Relaxed structures from a DFT study of the threading mixed (a+c) dislocation in AlN (P63mc)

They can include metastable forms and reference structures, such as a clean host or a free molecule. Learned potentials proposed many of the starting structures, and made any amorphous part.

A clean dipole's atoms and cell (168 Al and 168 N atoms), relaxed in r2SCAN:
336
Lattice="18.7445 -18.8906 2.3456 18.427 18.8906 -3.1216 0 0 4.9783" pbc="T T T"
N 16.532 11.696 -1.812
N 15.124 14.482 -1.757
N 21.175 8.987 -1.725
N 19.669 11.683 -1.71
N 22.764 11.692 -1.745
N 18.267 14.399 -1.616
N 21.378 14.389 -1.596
Al 27.357 7.263 -1.484
Al 13.344 9.907 -1.523
Al 25.804 9.908 -1.36
N 17.016 17.136 -1.412
N 20.109 17.096 -1.401
Al 16.476 9.869 -1.265
Al 14.971 12.64 -1.304
Al 24.303 7.241 -1.193
Al 22.727 9.903 -1.177
Al 24.326 12.588 -1.184
Al 25.968 4.603 -1.11
Al 18.087 7.164 -1.136
Al 21.221 7.205 -1.083
Al 19.618 9.88 -1.147
Al 18.116 12.58 -1.129
Al 21.238 12.583 -1.093
Al 16.739 15.313 -1.006
Al 19.83 4.5 -0.912
Al 22.93 4.538 -0.934
Al 19.856 15.282 -0.95
Al 27.879 2.052 -0.772
Al 34.485 0.955 -0.651
Al 24.826 1.875 -0.691
Al 18.603 17.999 -0.734
Al 31.439 1.222 -0.635
Al 18.669 1.774 -0.633
Al 21.748 1.823 -0.636
Al 29.589 -0.439 -0.462
N 31.764 4.639 -0.397
Al 23.626 -0.861 -0.333
Al 26.687 -0.768 -0.339
N 6.901 4.52 -0.267
Al 33.325 3.689 -0.152
Al 12.547 0.488 -0.124
N 10.095 4.445 -0.106
N 8.635 7.204 -0.061
Al 25.572 -3.531 0
Al 9.636 0.805 0.017
Al 3.482 0.894 0.03
Al 6.566 0.882 0.021
N 10.244 9.946 0.092
Al 28.797 -3.405 0.183
Al 5.305 3.603 0.232
N 28.856 4.673 0.24
N 11.809 7.134 0.206
Al 16.385 -3.702 0.295
Al 8.435 3.566 0.298
N 13.363 4.283 0.384
Al 7.026 6.305 0.413
N 27.31 7.28 0.397
N 13.369 9.927 0.393
N 30.655 -4.226 0.547
Al 11.625 3.458 0.521
N 25.767 9.924 0.529
Al 30.413 3.886 0.606
Al 10.168 6.243 0.592
N 14.94 7.096 0.555
N 16.49 9.873 0.646
N 14.975 12.652 0.605
Al 30.555 -6.16 0.653
N 11.954 -4.64 0.721
N 24.286 7.235 0.698
N 22.708 9.909 0.719
N 24.286 12.612 0.71
Al 15.012 -6.402 0.79
N 25.955 4.58 0.771
Al 28.883 6.422 0.81
N 18.1 7.147 0.773
N 21.223 7.193 0.817
Al 11.778 8.975 0.803
N 19.615 9.88 0.756
N 18.107 12.594 0.776
N 21.213 12.599 0.807
N 10.41 -7.248 0.863
N 32.666 -1.59 0.949
N 16.688 4.383 0.875
Al 13.334 6.126 0.949
N 16.687 15.334 0.898
N 19.853 4.47 0.993
N 22.944 4.515 0.962
Al 27.334 9.038 0.977
Al 13.34 11.771 0.989
N 19.816 15.307 0.954
Al 13.524 -3.869 1.119
N 27.931 1.974 1.108
Al 14.896 8.947 1.104
N 7.385 -7.209 1.198
N 9.026 -4.557 1.229
Al 32.379 -3.422 1.168
N 31.462 1.339 1.248
N 24.854 1.842 1.209
Al 25.855 6.372 1.225
Al 24.269 9.02 1.245
N 18.564 18.032 1.165
Al 11.989 -6.398 1.279
N 34.503 1.008 1.252
N 15.6 1.587 1.289
N 18.687 1.737 1.271
N 21.772 1.794 1.266
Al 27.519 3.757 1.334
Al 16.533 6.232 1.311
Al 18.049 8.971 1.306
Al 16.506 11.693 1.253
Al 22.763 11.691 1.338
Al 15.015 14.448 1.302
Al 10.442 -9.004 1.432
N 6.019 -4.504 1.445
N 29.558 -0.486 1.402
Al 19.691 6.291 1.448
Al 22.797 6.323 1.42
Al 21.18 8.997 1.354
Al 19.655 11.68 1.365
N 10.912 -1.952 1.51
N 26.684 -0.803 1.55
Al 15.195 3.411 1.483
Al 18.226 14.382 1.454
Al 21.356 14.376 1.482
N 7.848 -1.82 1.624
N 14.395 -1.385 1.611
N 17.465 -1.031 1.645
N 20.562 -0.938 1.591
N 23.641 -0.891 1.566
Al 34.282 -0.823 1.63
Al 18.339 3.557 1.637
Al 24.523 3.653 1.584
Al 8.953 -6.344 1.701
N 4.769 -1.797 1.697
N 12.525 0.53 1.747
Al 21.454 3.609 1.665
N 33.297 3.766 1.715
Al 16.986 17.102 1.662
Al 20.081 17.076 1.675
Al 10.594 -3.743 1.784
Al 31.323 -0.518 1.792
N 19.38 -3.66 1.938
N 22.457 -3.616 1.866
N 25.57 -3.567 1.904
N 9.646 0.84 1.911
N 3.505 0.914 1.932
N 6.586 0.904 1.92
Al 23.369 0.932 1.938
Al 26.473 1.034 1.886
Al 29.633 1.502 1.947
N 22.51 -14.358 2.044
Al 7.589 -3.629 2.037
Al 17.226 0.803 1.987
Al 20.286 0.884 1.966
Al 33.047 1.975 2.01
N 19.421 -14.352 2.11
N 21.089 -6.326 2.102
N 24.201 -6.293 2.084
Al 4.524 -3.607 2.149
N 28.669 -3.404 2.078
Al 14.286 0.512 2.139
N 5.325 3.623 2.136
N 21.102 -11.68 2.183
N 24.221 -11.671 2.165
N 22.697 -8.994 2.172
N 25.835 -8.966 2.229
N 27.355 -6.223 2.229
N 16.361 -3.781 2.166
N 8.459 3.595 2.206
N 16.378 -14.298 2.296
N 18.022 -11.671 2.34
N 19.598 -9.016 2.268
N 18.019 -6.375 2.28
Al 19.078 -1.848 2.318
Al 22.156 -1.796 2.264
Al 25.236 -1.735 2.263
Al 28.304 -1.559 2.253
Al 12.55 -1.382 2.306
Al 9.451 -0.994 2.277
Al 6.351 -0.914 2.338
N 7.044 6.323 2.319
Al 19.144 -17.991 2.41
Al 16.008 -2 2.418
Al 3.261 -0.901 2.373
N 11.645 3.472 2.419
N 30.285 3.667 2.377
N 16.519 -9.026 2.52
Al 24.047 -4.471 2.537
Al 30.408 -4.248 2.512
N 10.196 6.26 2.502
Al 20.954 -15.29 2.598
N 14.957 -11.65 2.65
N 30.528 -6.165 2.602
Al 20.955 -4.515 2.56
Al 11.269 1.629 2.602
Al 1.997 1.807 2.606
Al 5.082 1.804 2.585
Al 8.175 1.764 2.6
Al 17.894 -15.278 2.71
Al 22.654 -12.584 2.719
Al 22.662 -7.19 2.708
N 14.968 -6.386 2.668
Al 17.926 -4.577 2.727
Al 27.187 -4.379 2.66
Al 31.847 4.559 2.713
N 28.829 6.368 2.689
N 11.806 8.97 2.721
Al 19.569 -12.591 2.806
Al 21.16 -9.899 2.801
Al 24.263 -9.873 2.774
Al 19.587 -7.229 2.813
Al 25.789 -7.144 2.76
Al 6.916 4.498 2.804
Al 27.393 -9.87 2.894
N 13.457 -9.009 2.9
N 13.389 -3.706 2.89
N 13.383 6.131 2.872
N 27.295 9.012 2.862
N 13.39 11.755 2.907
Al 16.518 -12.564 3.037
Al 18.088 -9.909 2.977
Al 28.939 -7.102 2.992
Al 10.096 4.411 2.955
Al 8.626 7.194 3.004
N 14.923 8.937 3.022
N 11.919 -11.607 3.082
Al 16.54 -7.257 3.093
N 32.214 -3.454 3.071
N 25.806 6.333 3.112
N 24.246 9.004 3.137
N 11.931 -6.36 3.159
Al 14.932 -4.605 3.2
N 27.419 3.672 3.201
N 16.552 6.216 3.221
N 18.062 8.965 3.214
Al 10.225 9.944 3.155
Al 15.028 -9.901 3.297
N 10.395 -8.979 3.316
N 22.766 6.296 3.317
Al 11.777 7.117 3.266
Al 13.483 -12.511 3.44
N 15.142 3.432 3.363
Al 28.974 4.632 3.357
N 19.68 6.27 3.351
Al 13.502 -7.261 3.518
N 34.24 -0.796 3.524
N 18.301 3.533 3.542
N 24.458 3.605 3.476
Al 13.404 4.296 3.47
N 8.9 -6.311 3.587
N 10.496 -3.669 3.649
N 21.407 3.573 3.566
Al 14.917 7.103 3.616
Al 11.971 -9.865 3.707
N 31.297 -0.538 3.669
Al 12.063 -4.616 3.837
N 23.318 0.885 3.839
N 26.421 0.972 3.789
N 29.569 1.393 3.848
N 7.525 -3.588 3.929
N 17.192 0.767 3.879
N 20.242 0.843 3.864
N 33.027 2.032 3.889
Al 16.655 4.433 3.937
Al 10.458 -7.233 3.961
N 4.476 -3.575 4.048
Al 32.628 -1.686 4.013
N 14.267 0.526 4.01
N 28.288 -1.646 4.146
N 19.038 -1.89 4.216
N 22.117 -1.839 4.164
N 25.207 -1.783 4.163
N 12.507 -1.325 4.196
N 6.303 -0.875 4.239
N 9.404 -0.948 4.18
N 19.163 -17.964 4.311
Al 7.404 -7.207 4.289
Al 9.039 -4.578 4.327
N 15.996 -2.048 4.298
N 3.217 -0.867 4.274
N 24.043 -4.497 4.442
Al 15.601 1.655 4.36
N 20.968 -15.27 4.498
Al 6.008 -4.517 4.531
N 20.922 -4.547 4.456
N 11.231 1.688 4.497
N 1.956 1.841 4.506
N 5.045 1.837 4.486
N 8.143 1.804 4.502
N 17.896 -15.249 4.604
N 22.661 -12.569 4.62
N 22.651 -7.2 4.608
N 17.867 -4.616 4.613
N 27.259 -4.407 4.573
Al 10.863 -2.029 4.605
N 19.563 -12.577 4.701
N 21.15 -9.895 4.698
N 24.27 -9.868 4.678
N 19.552 -7.242 4.705
N 25.803 -7.15 4.67
Al 7.821 -1.848 4.703
Al 14.374 -1.247 4.693
Al 17.456 -0.979 4.718
Al 20.547 -0.905 4.668
N 27.416 -9.863 4.805
Al 4.743 -1.815 4.774
N 16.497 -12.543 4.921
N 18.061 -9.906 4.866
N 28.986 -7.095 4.911
Al 22.446 -3.588 4.942
Al 17.67 -17.059 5.023
N 16.485 -7.278 4.978
Al 19.376 -3.627 5.021
Al 22.539 -14.381 5.122
N 14.845 -4.674 5.066
Al 19.463 -14.38 5.194
Al 24.229 -11.678 5.24
N 14.984 -9.912 5.181
Al 21.09 -6.306 5.183
Al 24.193 -6.271 5.16
N 13.431 -12.542 5.32
Al 21.126 -11.688 5.265
Al 22.703 -8.986 5.251
Al 25.827 -8.959 5.299
Al 27.344 -6.206 5.299
Al 16.438 -14.334 5.39
Al 18.064 -11.684 5.429
Al 19.619 -9.008 5.354
N 13.442 -7.288 5.398
Al 18.034 -6.35 5.372
N 11.92 -9.889 5.588
Al 16.557 -9.031 5.612
Al 15.013 -11.677 5.744
Al 13.504 -9.031 5.997
Al 11.977 -11.637 6.181
N 17.627 -17.022 6.919

A clean dipole's atoms and cell (168 Al and 168 N atoms), relaxed in r2SCAN:
336
Lattice="18.9165 -18.8445 2.6161 18.3083 18.8445 -3.3211 0 0 4.9783" pbc="T T T"
N 24.184 11.678 -2.197
Al 27.259 9.87 -2.021
N 11.8 11.632 -1.944
N 21.123 11.676 -1.94
N 22.751 14.333 -1.907
N 14.939 11.613 -1.815
N 18.05 11.652 -1.814
N 19.713 14.355 -1.76
N 16.63 14.333 -1.71
Al 24.197 9.907 -1.645
N 18.403 17.048 -1.568
Al 22.681 7.273 -1.458
Al 11.754 9.797 -1.401
Al 21.111 9.901 -1.366
Al 22.688 12.547 -1.413
Al 13.343 7.051 -1.26
Al 13.382 12.515 -1.254
Al 19.612 7.226 -1.202
Al 14.886 9.802 -1.246
Al 18.013 9.863 -1.232
Al 16.504 12.525 -1.192
Al 19.609 12.558 -1.243
Al 21.275 15.241 -1.167
Al 21.301 4.607 -1.077
Al 16.506 7.153 -1.139
Al 15.098 15.225 -1.084
Al 18.197 15.24 -1.088
Al 15.112 4.446 -0.959
Al 18.249 4.522 -0.926
N 30.154 4.591 -0.755
Al 36.02 0.896 -0.657
Al 23.264 2.061 -0.696
Al 32.945 0.895 -0.62
Al 29.868 0.954 -0.556
Al 17.151 1.808 -0.56
Al 20.217 1.879 -0.622
Al 26.835 1.219 -0.534
Al 14.093 1.735 -0.489
N 28.714 7.239 -0.406
Al 24.982 -0.423 -0.346
Al 31.67 3.612 -0.337
N 27.105 4.633 -0.343
Al 19.066 -0.863 -0.207
Al 22.108 -0.758 -0.225
N 5.348 4.483 -0.207
Al 12.902 -1.014 -0.057
Al 16 -0.931 -0.149
Al 7.911 0.759 -0.105
Al 28.671 3.694 -0.082
N 27.213 9.897 -0.137
Al 1.87 0.901 0.03
Al 4.936 0.864 0.011
Al 30.278 6.327 -0.019
N 25.678 7.293 0.013
N 9.692 1.48 0.106
N 8.613 4.3 0.127
N 7.083 7.129 0.059
N 25.969 -4.258 0.236
Al 3.711 3.598 0.244
N 24.152 9.93 0.243
N 24.189 4.685 0.28
Al 24.211 -3.418 0.356
Al 6.878 3.523 0.387
Al 27.238 6.379 0.375
N 10.226 7.043 0.373
N 22.635 7.287 0.425
N 11.778 9.805 0.51
N 21.079 9.915 0.525
N 22.651 12.582 0.478
Al 11.844 -3.609 0.642
Al 25.738 3.884 0.639
N 11.825 4.187 0.636
Al 25.724 9.036 0.645
N 29.253 -4.416 0.712
N 13.353 7.025 0.654
N 19.597 7.214 0.69
N 14.887 9.799 0.66
N 17.998 9.863 0.666
N 13.385 12.53 0.652
N 16.487 12.539 0.711
N 19.578 12.577 0.654
N 21.238 15.276 0.729
Al 25.96 -6.115 0.803
N 21.288 4.579 0.806
Al 8.607 6.124 0.76
Al 24.209 6.432 0.848
N 16.507 7.128 0.764
N 15.074 15.248 0.82
N 18.164 15.265 0.812
Al 27.542 -8.972 0.948
N 32.426 -4.508 0.866
Al 10.135 3.253 0.941
Al 24.216 11.678 0.897
N 31.149 -1.768 1.046
N 15.125 4.378 0.953
N 18.262 4.488 0.972
Al 10.183 8.883 0.952
Al 22.654 9.048 0.998
Al 10.469 -6.342 1.116
N 7.478 -4.522 1.126
N 34.241 -1.806 1.063
N 28.041 -1.61 1.056
Al 11.766 6.062 1.123
Al 11.786 11.622 1.12
Al 21.137 11.679 1.149
Al 29.149 -6.264 1.171
N 36.042 0.91 1.244
N 23.317 1.985 1.182
Al 21.175 6.374 1.242
Al 13.316 8.865 1.185
Al 19.572 9.003 1.222
Al 22.77 14.33 1.186
Al 27.726 -3.441 1.276
N 32.962 0.916 1.281
N 29.882 0.993 1.345
N 26.864 1.332 1.344
N 17.17 1.77 1.341
N 20.247 1.841 1.279
Al 16.463 8.938 1.284
Al 14.925 11.606 1.257
Al 18.046 11.65 1.267
Al 19.706 14.345 1.324
N 9.301 -1.809 1.428
Al 9.648 0.161 1.407
N 14.073 1.633 1.423
Al 22.853 3.76 1.383
Al 14.965 6.211 1.372
Al 18.101 6.298 1.402
Al 16.613 14.322 1.366
Al 30.889 -3.589 1.462
N 24.954 -0.455 1.513
Al 18.386 17.035 1.51
Al 7.456 -6.315 1.595
Al 9.044 -3.67 1.616
N 6.155 -1.901 1.58
Al 13.611 3.444 1.613
Al 19.857 3.647 1.622
N 31.67 3.635 1.556
N 3.154 -1.796 1.694
N 16.061 -0.97 1.748
N 19.098 -0.896 1.689
Al 32.733 -0.9 1.718
Al 35.809 -0.901 1.708
N 22.12 -0.803 1.662
Al 29.666 -0.836 1.733
Al 16.771 3.577 1.682
N 13.103 -1.24 1.796
N 7.875 0.58 1.799
N 28.647 3.768 1.785
Al 26.712 -0.509 1.899
N 1.895 0.917 1.93
N 4.957 0.884 1.904
Al 34.533 1.806 1.913
N 30.255 6.346 1.865
Al 6.006 -3.687 1.99
N 17.93 -3.628 2.043
Al 18.776 0.923 2.028
Al 21.873 1.034 1.971
Al 25.033 1.538 2.039
Al 31.469 1.826 1.988
N 21.048 -3.563 2.055
Al 15.719 0.844 2.094
Al 28.433 1.975 2.095
N 14.87 -3.727 2.151
N 24.226 -3.417 2.243
N 3.742 3.618 2.151
N 17.967 -14.312 2.293
N 21.091 -14.312 2.301
N 16.546 -6.334 2.322
N 19.658 -6.282 2.27
Al 7.694 -1.174 2.281
Al 4.719 -0.932 2.321
Al 12.813 0.503 2.279
N 6.934 3.514 2.288
Al 30.212 4.558 2.34
N 27.186 6.348 2.255
N 14.885 -14.311 2.375
N 16.548 -11.64 2.426
N 19.666 -11.63 2.381
N 18.146 -8.973 2.389
N 21.285 -8.934 2.413
N 22.819 -6.205 2.387
Al 17.637 -1.808 2.42
Al 20.687 -1.731 2.392
Al 23.751 -1.571 2.377
Al 1.658 -0.895 2.383
N 11.002 0.165 2.44
N 25.623 3.665 2.414
N 22.82 -11.631 2.461
N 15.037 -8.978 2.518
N 11.792 -3.651 2.503
Al 14.638 -1.936 2.519
N 25.676 9.015 2.527
N 13.472 -11.63 2.601
N 24.449 -8.907 2.586
N 13.449 -6.326 2.553
Al 6.584 1.682 2.56
Al 3.472 1.802 2.584
N 26.015 -6.115 2.725
Al 19.524 -4.46 2.711
Al 11.481 -1.761 2.65
N 8.65 6.102 2.679
N 24.159 6.379 2.728
Al 28.769 7.212 2.687
Al 19.507 -15.231 2.826
N 11.961 -8.984 2.795
Al 16.437 -4.53 2.77
Al 22.693 -4.353 2.811
Al 27.185 4.556 2.763
Al 16.418 -15.244 2.864
N 27.578 -8.957 2.865
Al 18.121 -7.171 2.918
Al 21.249 -7.112 2.938
N 10.352 3.249 2.883
Al 5.368 4.444 2.858
N 10.2 8.882 2.87
N 22.624 9.028 2.886
Al 18.103 -12.535 2.956
Al 21.219 -12.527 2.965
Al 16.604 -9.857 3.037
Al 19.715 -9.834 2.981
N 10.419 -6.328 2.996
Al 13.36 -4.515 2.992
N 11.81 6.088 3.042
Al 24.355 -12.574 3.095
Al 15.02 -12.548 3.063
Al 22.847 -9.818 3.065
Al 15.025 -7.188 3.06
Al 24.402 -7.064 3.136
N 29.18 -6.248 3.082
N 21.134 6.338 3.13
Al 7.064 7.103 3.119
Al 25.733 7.263 3.11
N 13.334 8.869 3.097
N 19.558 8.99 3.115
Al 13.533 -9.868 3.239
N 27.723 -3.445 3.173
N 22.76 3.676 3.25
Al 8.659 4.232 3.198
N 16.467 8.935 3.185
Al 25.977 -9.883 3.283
Al 26.008 -4.287 3.319
N 14.976 6.209 3.274
N 18.08 6.275 3.299
Al 11.992 -7.221 3.387
N 30.876 -3.568 3.369
Al 24.307 4.643 3.395
Al 10.197 7.033 3.434
Al 27.545 -7.124 3.47
N 7.398 -6.274 3.482
N 8.932 -3.592 3.468
N 13.598 3.475 3.499
N 19.795 3.603 3.514
Al 10.472 -9.855 3.573
Al 10.486 -4.585 3.608
N 32.704 -0.868 3.618
N 35.776 -0.872 3.608
N 29.644 -0.802 3.629
N 16.73 3.548 3.583
Al 10.866 1.457 3.711
Al 11.871 4.275 3.707
Al 8.959 -7.204 3.836
Al 29.233 -4.455 3.773
N 26.693 -0.545 3.776
N 34.494 1.836 3.811
Al 32.407 -4.526 3.936
N 5.97 -3.606 3.874
N 18.72 0.875 3.927
N 21.814 0.978 3.873
N 24.976 1.424 3.95
N 31.431 1.863 3.883
N 15.662 0.809 3.986
N 28.415 2.029 3.973
Al 31.133 -1.796 4.121
Al 34.22 -1.821 4.139
Al 28.042 -1.672 4.127
N 7.838 -1.018 4.139
Al 7.522 -4.55 4.225
N 4.72 -0.891 4.221
N 12.669 0.723 4.158
N 17.57 -1.854 4.313
N 20.639 -1.783 4.288
N 23.695 -1.632 4.264
N 1.629 -0.864 4.283
N 14.506 -1.929 4.391
Al 9.404 -2.033 4.521
N 11.329 -1.97 4.544
N 3.434 1.833 4.485
N 6.499 1.793 4.463
N 19.498 -4.491 4.612
N 19.529 -15.217 4.73
N 16.381 -4.551 4.661
N 22.69 -4.396 4.725
Al 6.223 -1.892 4.682
N 16.431 -15.229 4.763
N 18.101 -7.182 4.816
N 21.253 -7.126 4.845
Al 3.154 -1.814 4.776
N 18.109 -12.526 4.856
N 21.236 -12.516 4.869
N 16.59 -9.857 4.934
N 19.718 -9.832 4.884
N 13.284 -4.574 4.883
N 24.384 -12.569 5.002
N 15.013 -12.538 4.958
N 22.865 -9.82 4.974
N 14.984 -7.205 4.953
N 13.502 -9.868 5.128
N 24.431 -7.077 5.052
Al 17.906 -3.589 5.12
Al 21.023 -3.521 5.127
Al 19.301 -17.029 5.203
N 26.002 -9.891 5.198
Al 14.838 -3.635 5.24
N 11.925 -7.243 5.269
Al 19.646 -6.252 5.347
Al 17.996 -14.33 5.373
Al 21.112 -14.329 5.375
N 27.559 -7.114 5.387
Al 16.542 -6.293 5.407
Al 14.926 -14.336 5.46
Al 16.574 -11.644 5.509
Al 19.677 -11.631 5.457
Al 22.818 -11.641 5.529
N 10.425 -9.867 5.456
Al 18.151 -8.955 5.47
Al 21.277 -8.923 5.485
Al 22.791 -6.184 5.457
N 10.324 -4.623 5.473
Al 15.061 -8.967 5.604
Al 24.425 -8.915 5.648
Al 13.472 -6.303 5.645
Al 13.514 -11.641 5.691
N 8.895 -7.225 5.713
Al 12.002 -8.99 5.887
N 19.264 -17.001 7.103
